Relaxed surfaces of La2Rh3Cu (R-3m)

Miller indices refer to the conventional cell with roughly a = 5.5 Å, c = 12.6 Å. A slab's termination, or an adsorbate's site, needn't be the most stable one. Unless it was free, the lattice is the bulk crystal's, which may come from another functional.

A (10-11) slab (8 Cu, 16 La and 24 Rh atoms), relaxed in r2SCAN:
48
Lattice="5.2219 0 0 -0.6871 9.408 0 0 0 33.5729" pbc="T T F"
La 1.078 4.781 7.943
Rh 3.425 5.525 7.979
La 3.625 8.399 8.409
Cu 2.2 1.344 9.99
Rh 0.43 8.412 10.035
Rh 4.787 1.264 10.101
Rh 3.429 3.714 10.052
Rh 1.98 6.149 10.209
Cu 4.588 6.072 10.197
La 0.724 3.628 11.435
La 2.941 8.409 11.788
Rh 3.39 2.09 12.265
Rh 0.476 6.862 12.363
La 0.915 0.608 12.909
La 3.232 5.191 12.878
Rh 1.922 2.849 14.493
Cu 4.545 2.841 14.494
Rh 0.467 5.191 14.508
Rh 3.412 0.49 14.566
Cu 1.597 7.546 14.587
Rh 4.214 7.554 14.596
La 0.664 0.403 16.234
La 2.925 5.127 16.185
Rh 0.442 3.549 16.746
Rh 2.719 8.275 16.827
La 3.184 2.013 17.339
La 0.236 6.697 17.388
Rh 0.436 1.926 19.007
Cu 1.564 4.278 18.986
Rh 4.168 4.27 18.976
Rh 2.693 6.634 19.065
Rh 1.238 8.976 19.08
Cu 3.838 8.983 19.079
La 2.933 1.809 20.664
La -0.072 6.634 20.695
Rh 2.685 4.962 21.21
Rh 0.457 0.327 21.308
La 0.219 3.415 21.785
La 2.436 8.196 22.137
Rh 1.18 5.676 23.364
Cu 3.794 5.752 23.376
Rh 4.282 1.152 23.472
Rh 2.731 3.412 23.538
Rh -0.269 8.11 23.521
Cu 1.648 1.072 23.583
La 4.758 3.426 25.164
Rh -0.264 6.3 25.594
La 2.083 7.043 25.63

A (10-11) slab (4 Cu, 8 La and 12 Rh atoms), relaxed in r2SCAN with the first 12 atoms held:
24
Lattice="5.2219 0 0 -2.2674 4.704 0 0 0 32.9905" pbc="T T F"
Rh 1.821 2.136 12.303
La 4.298 0.58 12.886
Rh 1.821 0.496 14.545
Cu 0.687 2.848 14.545
Rh 3.298 2.848 14.545
La 4.566 0.412 16.204
Rh -0.447 3.56 16.786
La 2.031 2.004 17.369
Rh -0.447 1.92 19.028
Cu -1.58 4.272 19.028
Rh 1.031 4.272 19.028
La 2.298 1.836 20.687
Rh 4.409 0.511 7.948
La -1.045 3.936 8.123
Cu 2.945 1.43 10.001
Rh 0.34 1.449 10.136
Rh 1.797 3.769 10.136
La -0.7 3.72 11.639
Rh 4.773 0.282 21.279
La -0.225 3.421 21.836
Rh 1.012 0.975 23.532
Cu 3.613 1.01 23.547
Rh 2.515 3.369 23.532
La 0.593 2.907 25.105

A (0001) slab (8 Cu, 16 La and 24 Rh atoms), relaxed in r2SCAN with the first 22 atoms held:
48
Lattice="5.5549 0 0 0 9.6213 0 0 0 32.1241" pbc="T T F"
Cu 0 0 12.396
Cu 2.777 4.811 12.396
La 2.777 1.604 12.85
La 0 6.414 12.85
Rh 0 1.604 14.456
Rh 1.389 4.009 14.456
Rh 4.166 4.009 14.456
Rh 2.777 6.414 14.456
Rh 1.389 8.82 14.456
Rh 4.166 8.82 14.456
La 2.777 1.604 16.062
La 0 6.414 16.062
Cu 0 3.207 16.517
Cu 2.777 8.018 16.517
La 0 0 16.971
La 2.777 4.811 16.971
Rh 2.777 0 18.577
Rh 1.389 2.405 18.577
Rh 4.166 2.405 18.577
Rh 0 4.811 18.577
Rh 1.389 7.216 18.577
Rh 4.166 7.216 18.577
La 2.777 5.521 8.045
La 0 9.294 8.128
Cu 2.777 1.715 8.315
Cu 0 6.371 8.359
La 0 3.186 8.803
Rh 1.374 0.841 10.276
Rh 4.181 0.841 10.276
Rh 2.777 3.216 10.331
Rh 1.376 5.522 10.314
Rh 4.179 5.522 10.314
Rh 0 7.974 10.369
La 2.777 8.036 11.412
La 0 3.173 12.011
La 0 0.378 20.255
La 2.777 4.478 20.326
Cu 0 6.387 20.642
Cu 2.777 1.544 20.703
La 2.777 7.955 20.964
Rh 1.432 0.544 22.66
Rh 4.123 0.544 22.66
Rh 2.777 3.12 22.727
Rh 1.387 5.638 22.709
Rh 4.168 5.638 22.709
Rh 0 7.939 22.697
La 0 3.017 23.204
La 2.777 7.409 24.147

A (01-12) slab (8 Cu, 16 La and 24 Rh atoms), relaxed in r2SCAN with the first 22 atoms held:
48
Lattice="7.624 0 0 0.4706 7.6094 0 0 0 30.8259" pbc="T T F"
Rh 0.706 1.277 12.528
Rh 2.73 3.179 12.528
Rh 4.753 5.081 12.528
Rh 6.777 6.984 12.528
La 5.621 2.13 13.44
La 2.045 5.935 13.44
Rh 2.73 1.151 14.427
Cu 0.941 3.054 14.427
Rh 6.777 4.956 14.427
Cu 4.989 6.858 14.427
La 7.462 0.172 15.413
La 3.885 3.977 15.413
Rh 4.753 1.026 16.325
Rh 6.777 2.929 16.325
Rh 1.177 4.831 16.325
Rh 3.2 6.733 16.325
La 2.045 1.88 17.237
La 6.092 5.685 17.237
Rh 6.777 0.901 18.223
Cu 4.989 2.803 18.223
Rh 3.2 4.706 18.223
Cu 1.412 6.608 18.223
La 3.655 4.222 8.175
Rh 4.258 1.516 8.863
La 0.999 1.772 8.877
Rh 6.319 3.453 8.863
Rh 0.708 5.266 8.855
La 6.265 6.721 8.877
Rh 2.795 7.228 8.855
Rh 6.376 1.327 10.62
Rh 2.82 5.11 10.616
Cu 1.027 7.017 10.737
Cu 4.575 3.243 10.751
La 3.432 0.433 11.429
La 7.451 4.211 11.429
La 0.691 3.96 19.441
La 4.099 7.164 19.441
Rh 1.094 0.848 20.037
Rh 7.181 6.57 20.037
Rh 3.248 2.594 20.203
Rh 5.305 4.528 20.203
La 6.023 1.703 20.957
Rh 3.004 0.404 21.992
Cu 1.286 2.468 22.007
Rh 7.506 4.636 21.992
Cu 5.552 6.478 22.007
La 3.712 4.162 22.244
La 1.196 6.838 22.505

A (20-25) slab (12 Cu, 24 La and 36 Rh atoms), relaxed in r2SCAN:
72
Lattice="11.1098 0 0 -2.7774 11.4985 0 0 0 25.9847" pbc="T T F"
Cu 0.031 0.203 7.914
La -0.021 5.334 8.224
La 5.536 5.377 8.236
La 5.406 10.927 8.489
La 0.161 10.861 8.634
Rh 7.264 1.723 8.886
Rh 1.76 1.766 8.919
Rh 9.988 2.2 8.944
Rh 0.033 8.393 8.856
Rh 5.53 8.377 8.857
Rh 4.492 2.139 8.994
Cu 2.828 4.06 9.522
Cu 8.33 4.082 9.487
La 8.303 8.872 9.506
La 2.824 8.772 9.688
Rh 5.618 0.031 10.335
Rh 1.377 6.1 10.297
Rh 6.922 6.141 10.276
Rh -1.436 6.185 10.275
Rh 0.032 0.087 10.4
Rh 4.128 6.153 10.38
La 0.04 3.222 10.947
La 5.578 3.277 10.987
La 8.365 1.274 11.447
Cu 0 8.114 11.352
Cu 5.561 8.115 11.379
La 2.848 1.3 11.471
Rh 8.321 4.519 12.04
Rh 2.756 4.505 12.079
Rh -1.373 10.128 12.187
Rh 1.383 10.126 12.172
Rh 4.184 10.114 12.237
Rh 6.929 10.13 12.182
La 8.329 7.427 12.73
La 2.784 7.414 12.846
Cu 0 0.724 12.99
Cu 5.555 0.711 12.995
La -0.007 5.52 13.139
La 5.558 5.507 13.255
Rh 9.704 2.82 13.748
Rh 1.394 2.808 13.812
Rh 4.15 2.806 13.798
Rh 6.959 2.804 13.803
Rh 0.022 8.428 13.906
Rh 5.566 8.415 13.945
La 2.707 0.135 14.513
La 8.299 0.162 14.538
Cu 2.778 4.82 14.632
Cu 8.326 4.819 14.606
La 2.738 9.712 15.037
La 8.309 9.657 14.997
Rh 5.523 1.349 15.584
Rh -1.351 6.781 15.604
Rh -0.063 1.405 15.65
Rh 4.213 6.749 15.71
Rh 1.4 6.834 15.687
Rh 6.965 6.793 15.709
La -0.047 4.162 16.297
La 5.584 4.062 16.479
Cu -0.05 8.874 16.463
Cu 5.557 8.852 16.498
Rh 3.899 10.734 17.04
Rh -1.715 10.794 16.991
Rh 2.745 4.541 17.128
Rh 8.358 4.557 17.128
Rh 1.017 11.168 17.065
Rh 6.623 11.211 17.099
La 2.616 2.073 17.35
La 8.482 2.007 17.496
La 8.351 7.557 17.748
La 2.799 7.6 17.761
Cu 5.524 1.232 18.071

A (11-23) slab (10 Cu, 20 La and 30 Rh atoms), relaxed in r2SCAN:
60
Lattice="9.433 0 0 2.5104 10.1377 0 0 0 27.1559" pbc="T T F"
Rh 3.372 5.81 8.165
La 9.035 8.635 8.423
La 2.032 2.847 8.619
La 8.135 4.251 8.568
La 3.424 8.143 8.821
Rh 9.544 1.529 9.042
Rh 10.251 5.816 9.005
Cu 4.6 1.153 9.097
Rh 4.956 3.742 9.11
Cu 5.744 6.213 9.059
Rh 6.663 8.787 9.117
Rh 6.858 1.892 10.084
Rh 7.96 6.676 10.246
Rh 10.926 9.928 10.875
La 2.157 0.343 11.033
La 3.188 5.334 10.953
Cu 10.29 7.418 11.145
Rh 4.3 2.426 11.322
Rh 5.597 7.506 11.3
Cu 9.008 2.361 11.381
Rh 9.563 4.86 11.433
La 6.451 4.493 11.569
La 7.977 9.68 11.565
Rh 3.143 8.038 12.256
Rh 1.836 2.953 12.465
La 7.921 6.74 13.337
La 6.73 1.791 13.39
Rh 10.185 8.812 13.419
Cu 5.412 8.719 13.549
Rh 3.518 1.111 13.578
Cu 4.135 3.64 13.607
Rh 4.774 6.18 13.578
Rh 8.795 3.547 13.737
La 0.307 0.431 13.766
La 1.626 5.62 13.819
Rh 7.711 9.406 14.691
Rh 6.404 4.321 14.9
La 1.57 2.679 15.591
La 3.096 7.866 15.587
Rh 9.417 7.499 15.723
Rh 5.247 9.933 15.834
Cu 9.972 9.998 15.775
Rh 3.95 4.854 15.856
Cu 8.69 4.941 16.011
La 4.88 1.878 16.123
La 6.359 7.025 16.203
Rh 8.054 2.431 16.281
Rh 1.587 5.683 16.91
Rh 0.178 0.329 17.072
Rh 2.884 3.572 18.039
Rh 4.591 8.617 18.046
Rh 6.926 0.692 18.114
Cu 2.437 1.068 18.059
Cu 3.803 6.146 18.097
Rh 8.729 6.543 18.151
La 6.123 4.216 18.335
La 7.515 9.512 18.537
La 10.845 8.108 18.588
La 9.945 3.724 18.733
Rh 6.175 6.549 18.991

A (21-31) slab (12 Cu, 24 La and 36 Rh atoms), relaxed in r2SCAN with the first 26 atoms held:
72
Lattice="10.4438 0 0 1.5803 11.7232 0 0 0 26.4335" pbc="T T F"
Rh 5.668 8.234 11.418
Rh 10.89 8.234 11.418
La 0.924 3.331 11.652
La 6.146 3.331 11.652
Rh 1.134 0.199 12.317
Rh 6.356 0.199 12.317
Rh 1.924 6.061 12.317
Cu 4.535 6.061 12.317
Rh 7.146 6.061 12.317
Cu 9.757 6.061 12.317
La 2.924 8.791 12.983
La 8.146 8.791 12.983
Rh 3.401 3.888 13.217
Rh 8.623 3.888 13.217
La 5.459 10.707 13.45
La 10.681 10.707 13.45
Cu 2.267 1.714 14.116
Rh 4.878 1.714 14.116
Cu 7.489 1.714 14.116
Rh 10.1 1.714 14.116
Rh 5.668 7.576 14.116
Rh 10.89 7.576 14.116
La 0.656 4.444 14.782
La 5.878 4.444 14.782
Rh 2.714 11.264 15.016
Rh 7.936 11.264 15.016
La 5.936 11.676 8.143
La 11.271 11.665 8.119
Rh 3.339 5.374 8.227
Cu 2.273 2.955 8.845
Rh 5.874 8.746 8.842
Rh 10.944 8.697 8.829
Cu 7.511 2.918 8.897
Rh 4.903 3.113 9.009
Rh 10.083 2.914 9.07
La 5.912 5.684 9.074
La 10.982 5.638 9.162
La 8.399 8.259 9.309
La 3.165 7.945 9.444
Rh 1.126 0.7 9.515
Rh 6.234 0.755 9.521
Rh 8.611 4.732 10.424
Rh 4.255 10.397 10.526
Rh 9.493 10.487 10.525
Cu 1.642 10.339 10.607
Rh 3.34 4.552 10.653
Cu 6.831 10.384 10.651
La 3.623 1.413 11.192
La 8.866 1.396 11.193
La 3.158 6.379 15.24
La 8.401 6.362 15.241
Rh 8.685 3.224 15.78
Cu 6.773 9.114 15.782
Cu 1.518 9.159 15.827
Rh 4.112 9.011 15.909
Rh 9.35 9.101 15.908
Rh 3.413 3.043 16.01
Rh 5.791 7.02 16.913
Rh 10.898 7.075 16.918
La 10.439 11.554 16.989
La 5.206 11.24 17.125
La 1.042 2.137 17.272
La 6.112 2.091 17.359
Rh 7.121 4.662 17.424
Rh 1.942 4.861 17.363
Cu 4.513 4.857 17.536
Cu 9.751 4.82 17.589
Rh 2.661 10.801 17.605
Rh 7.731 10.752 17.591
Rh 8.685 2.401 18.206
La 2.334 7.833 18.314
La 7.669 7.823 18.291

A (02-21) slab (10 Cu, 20 La and 30 Rh atoms), relaxed in r2SCAN with the first 18 atoms held:
60
Lattice="8.8441 0 0 3.489 10.5477 0 0 0 27.4453" pbc="T T F"
La 4.58 4.336 11.668
La 6.324 9.61 11.668
Cu 8.844 2.925 12.542
Cu 10.589 8.199 12.542
La 4.264 1.515 13.416
La 6.009 6.789 13.416
Rh 1.339 1.02 13.723
Rh 2.211 3.657 13.723
Rh 6.633 3.657 13.723
Rh 3.083 6.294 13.723
Rh 3.955 8.931 13.723
Rh 8.378 8.931 13.723
La 7.257 0.525 14.029
La 9.002 5.799 14.029
Cu 4.422 4.388 14.903
Cu 6.167 9.662 14.903
La 8.686 2.978 15.777
La 10.431 8.252 15.777
Cu 8.762 0.151 8.105
La 5.43 3.176 8.243
La 7.247 9.617 8.34
La 10.806 7.921 8.832
Rh 6.494 0.977 8.948
La 9.003 3.263 8.869
Rh 8.128 5.458 9.014
Rh 2.204 0.861 9.061
Rh 3.663 6.209 9.142
Rh 3.166 3.496 9.204
Rh 4.798 8.778 9.21
Cu 6.121 6.714 10.126
Cu 4.347 1.425 10.347
La 8.577 0.125 11.016
Rh 8.449 7.401 11.147
La 10.402 5.413 11.153
Rh 9.246 10.042 11.227
Rh 2.14 2.23 11.376
Rh 6.607 2.215 11.386
Rh 3.984 7.516 11.432
Rh 7.429 4.824 11.467
Rh 2.183 5.072 16.013
Rh 7.582 7.763 15.979
Rh 4.026 10.358 16.069
Rh 8.404 10.372 16.06
Rh 5.765 2.545 16.219
Rh 6.562 5.187 16.299
La 4.609 7.175 16.292
La 2.945 1.915 16.43
Cu 7.175 0.615 17.098
Cu 8.89 5.873 17.319
Rh 1.369 3.81 18.235
Rh 11.845 9.091 18.242
Rh 2.503 6.378 18.303
Rh 0.474 1.179 18.385
Rh 6.883 7.13 18.431
Rh 5.028 1.063 18.497
La 4.205 4.667 18.613
La 6.008 9.324 18.576
La 7.763 2.97 19.105
La 9.58 9.411 19.203
Cu 2.76 1.888 19.34

A (10-14) slab (5 Cu, 10 La and 15 Rh atoms), relaxed in r2SCAN with the first 10 atoms held:
30
Lattice="5.5549 0 0 0 7.624 0 0 0 28.6417" pbc="T T F"
La 0 2.003 12.97
Rh 1.389 4.894 13.021
Rh 4.166 4.894 13.021
La 2.777 0.162 13.072
Rh 2.777 2.871 14.321
Cu 0 6.683 14.321
Rh 1.389 0.847 15.621
Rh 4.166 0.847 15.621
La 2.777 5.579 15.57
La 0 3.739 15.672
La 2.788 0.603 7.966
Rh 3.443 5.873 8.02
Rh 2.848 3.334 9.159
Cu 5.47 7.024 9.177
La 0.04 3.681 9.559
Rh 1.433 1.173 10.364
Rh 4.235 1.267 10.479
La 2.772 5.888 10.593
Cu 2.772 3.019 11.727
Rh 0.022 6.846 11.742
Cu 2.772 2.722 16.915
Rh 0.022 6.52 16.9
La 2.772 7.478 18.048
Rh 4.235 4.475 18.162
Rh 1.433 4.569 18.278
La 0.04 2.06 19.083
Rh 2.848 2.407 19.483
Cu 5.47 6.341 19.464
Rh 3.443 7.492 20.621
La 2.788 5.138 20.676

A (12-32) slab (12 Cu, 24 La and 36 Rh atoms), relaxed in r2SCAN with the first 28 atoms held:
72
Lattice="8.8441 0 0 -3.489 14.2767 0 0 0 26.1062" pbc="T T F"
Rh 2.211 3.242 11.309
Rh 6.633 3.242 11.309
Rh 0.467 10.38 11.309
Rh 4.889 10.38 11.309
La 0.158 1.119 11.728
La 2.835 8.258 11.728
Rh 3.083 0.753 12.181
Cu 0 4.323 12.181
Rh 5.761 7.892 12.181
Cu 2.678 11.461 12.181
La 6.009 0.388 12.634
La -0.158 7.526 12.634
Rh 2.211 5.403 13.053
Rh 6.633 5.403 13.053
Rh 0.467 12.542 13.053
Rh 4.889 12.542 13.053
La 4.58 3.281 13.472
La -1.587 10.419 13.472
Rh 7.505 2.915 13.925
Cu 4.422 6.484 13.925
Rh 1.339 10.053 13.925
Cu -1.744 13.622 13.925
La 1.587 2.549 14.378
La 4.264 9.687 14.378
Rh 3.955 0.426 14.797
Rh 8.378 0.426 14.797
Rh 2.211 7.565 14.797
Rh 6.633 7.565 14.797
Rh 5.354 6.127 8.141
Rh -0.812 13.265 8.141
La 3.151 3.676 8.293
La 5.828 10.814 8.293
La 4.824 0.097 8.412
La -1.342 7.236 8.412
Rh 5.543 3.466 8.724
Rh -0.624 10.604 8.724
Cu 2.841 7.077 8.826
Cu -3.325 14.215 8.826
La -0.324 3.637 9.311
La 2.353 10.776 9.311
Rh 2.232 1.219 9.596
Rh 4.91 8.358 9.596
Rh 6.795 1.057 9.664
Rh 0.628 8.196 9.664
Rh 1.313 5.569 10.243
Rh 3.99 12.708 10.243
Cu 4.461 2.131 10.587
Cu -1.706 9.269 10.587
La 4.768 5.497 10.838
La -1.398 12.636 10.838
La -0.228 5.297 15.211
La 2.449 12.435 15.211
Cu 6.139 1.489 15.51
Rh 2.913 5.052 15.535
Cu -0.028 8.627 15.51
Rh 5.59 12.19 15.535
Rh 3.908 2.605 16.46
Rh -2.258 9.744 16.46
Rh -0.604 2.533 16.582
Rh 2.074 9.671 16.582
La 1.996 0.171 16.97
La 4.674 7.309 16.97
Rh 5.119 0.074 17.317
Cu 1.617 3.612 17.262
Rh -1.048 7.213 17.317
Cu 4.295 10.75 17.262
La 6.088 3.699 17.504
La -0.078 10.837 17.504
La 1.211 6.921 17.928
La 3.889 14.059 17.928
Rh 3.694 5.126 17.984
Rh -2.472 12.264 17.984

A (11-20) slab (10 Cu, 20 La and 30 Rh atoms), relaxed in r2SCAN:
60
Lattice="8.8441 0 0 3.489 8.9664 0 0 0 29.5272" pbc="T T F"
Rh 6.797 0.413 8.251
Rh 5.536 8.553 8.251
La 5.034 2.89 8.549
La 7.299 6.076 8.549
La 8.658 1.78 8.949
La 3.675 7.187 8.949
Cu 4.422 0 9.316
Rh 2.834 2.095 9.328
Cu 1.744 4.483 9.317
Rh 9.499 6.871 9.328
Rh 4.031 4.482 10.414
Rh 8.302 4.484 10.414
Rh 6.592 0.043 10.824
Rh 5.741 8.923 10.824
Cu 6.167 4.483 11.816
La 4.628 1.697 11.94
La 7.705 7.269 11.94
Cu 0 0 12.047
Rh 7.552 2.281 11.953
La 1.52 2.751 11.978
La 10.813 6.215 11.978
Rh 4.781 6.686 11.953
Rh 3.943 4.415 13.246
Rh 8.39 4.552 13.246
Rh 6.67 0.047 13.527
Rh 5.663 8.919 13.527
La 6.031 2.825 14.704
Cu 1.744 4.483 14.698
La 6.302 6.141 14.704
Cu 4.422 0 14.829
La 8.98 1.658 14.823
Rh 3.083 2.242 14.764
Rh 9.25 6.725 14.764
La 3.353 7.308 14.823
Rh 8.341 4.436 16
Rh 3.992 4.53 16
Rh 2.223 0.068 16.282
Rh 10.11 8.898 16.282
La 4.647 1.732 17.549
Cu 6.167 4.483 17.48
La 7.686 7.235 17.549
Rh 7.458 2.203 17.574
La 1.539 2.786 17.587
La 10.794 6.181 17.587
Rh 4.875 6.764 17.574
Cu 0 0 17.711
Rh 8.418 4.44 18.703
Rh 3.915 4.527 18.703
Rh 2.135 0.001 19.113
Rh 6.709 -0.001 19.113
Cu 4.422 0 20.21
Rh 3.332 2.388 20.199
Cu 1.744 4.483 20.211
Rh 9.001 6.579 20.199
La 6.352 2.704 20.578
La 5.981 6.263 20.578
La 1.132 1.593 20.978
La 11.201 7.373 20.978
Rh 8.213 4.07 21.276
Rh 4.12 4.896 21.276

A (10-11) slab (2 Cu, 4 La and 6 Rh atoms), relaxed in RPBE with the first 7 atoms held:
12
Lattice="5.3166 0 0 -2.3388 4.7745 0 0 0 24.1456" pbc="T T F"
Rh 4.534 0.488 6.714
La -1.054 3.973 6.954
Cu 3 1.445 8.813
Rh 0.344 1.456 8.955
Rh 1.822 3.825 8.955
La -0.729 3.771 10.529
Rh 1.808 2.188 11.116
La 4.363 0.595 11.68
Rh 1.811 0.562 13.431
Cu 0.603 2.94 13.422
Rh 3.269 2.9 13.431
La 5.174 0.089 15.004

A (10-11) slab with CO added as an adsorbate (1 C, 2 Cu, 4 La, 1 O and 6 Rh atoms), relaxed in RPBE with the first 7 atoms held:
14
Lattice="5.3166 0 0 -2.3388 4.7745 0 0 0 24.1456" pbc="T T F"
La 5.179 0.086 6.629
Rh 1.803 0.566 8.209
Cu 0.598 2.943 8.218
Rh 3.262 2.906 8.209
La 4.346 0.605 9.943
Rh 1.808 2.188 10.529
La -0.729 3.771 11.116
Rh 0.355 1.413 12.714
Rh 1.859 3.83 12.716
Cu 3.011 1.438 12.796
La -0.714 3.765 14.752
Rh 4.351 0.607 14.951
C 4.215 0.691 16.794
O 4.14 0.734 17.966
